Relaxed structures: Fm-3m CaS(100) on Pm-3m ScF3(100)

2 cells of CaS(100) on 2 of ScF3(100), with [010] along [011]; the film is strained by +0.3% and +0.3% in the plane and +0.1% along its normal. The learned potential PET-MAD placed the film on the substrate, for up to three pairs of terminations. DFT then relaxed up to 6 Å on each side of the interface, with the rest of the substrate held and the rest of the film rigid, and the same atoms of each slab alone.

The strained slab of Fm-3m CaS(100) alone (14 Ca and 14 S atoms), relaxed in r2SCAN+rVV10:
28
Lattice="4.0316 4.0316 0 -4.0316 4.0316 0 0 0 30.24" pbc="T T F"
S -3.561 4.023 6.583
S 0.47 4.022 6.583
Ca -1.544 2.006 6.666
Ca -1.545 6.038 6.665
Ca -3.562 4.023 9.419
Ca 0.469 4.024 9.419
S -1.548 2.008 9.452
S -1.547 6.041 9.451
Ca -1.546 2.01 12.274
S -3.562 4.026 12.274
S 0.469 4.026 12.274
Ca -1.546 6.042 12.274
S -1.546 2.01 15.12
Ca -3.562 4.026 15.12
Ca 0.469 4.026 15.12
S -1.546 6.042 15.12
Ca -1.546 2.01 17.966
S -3.562 4.026 17.966
S 0.469 4.026 17.966
Ca -1.546 6.042 17.966
S -1.546 2.01 20.786
Ca -3.56 4.025 20.821
Ca 0.472 4.025 20.821
S -1.546 6.041 20.786
Ca -1.543 2.007 23.576
Ca -1.543 6.039 23.576
S -3.559 4.024 23.657
S 0.472 4.024 23.657
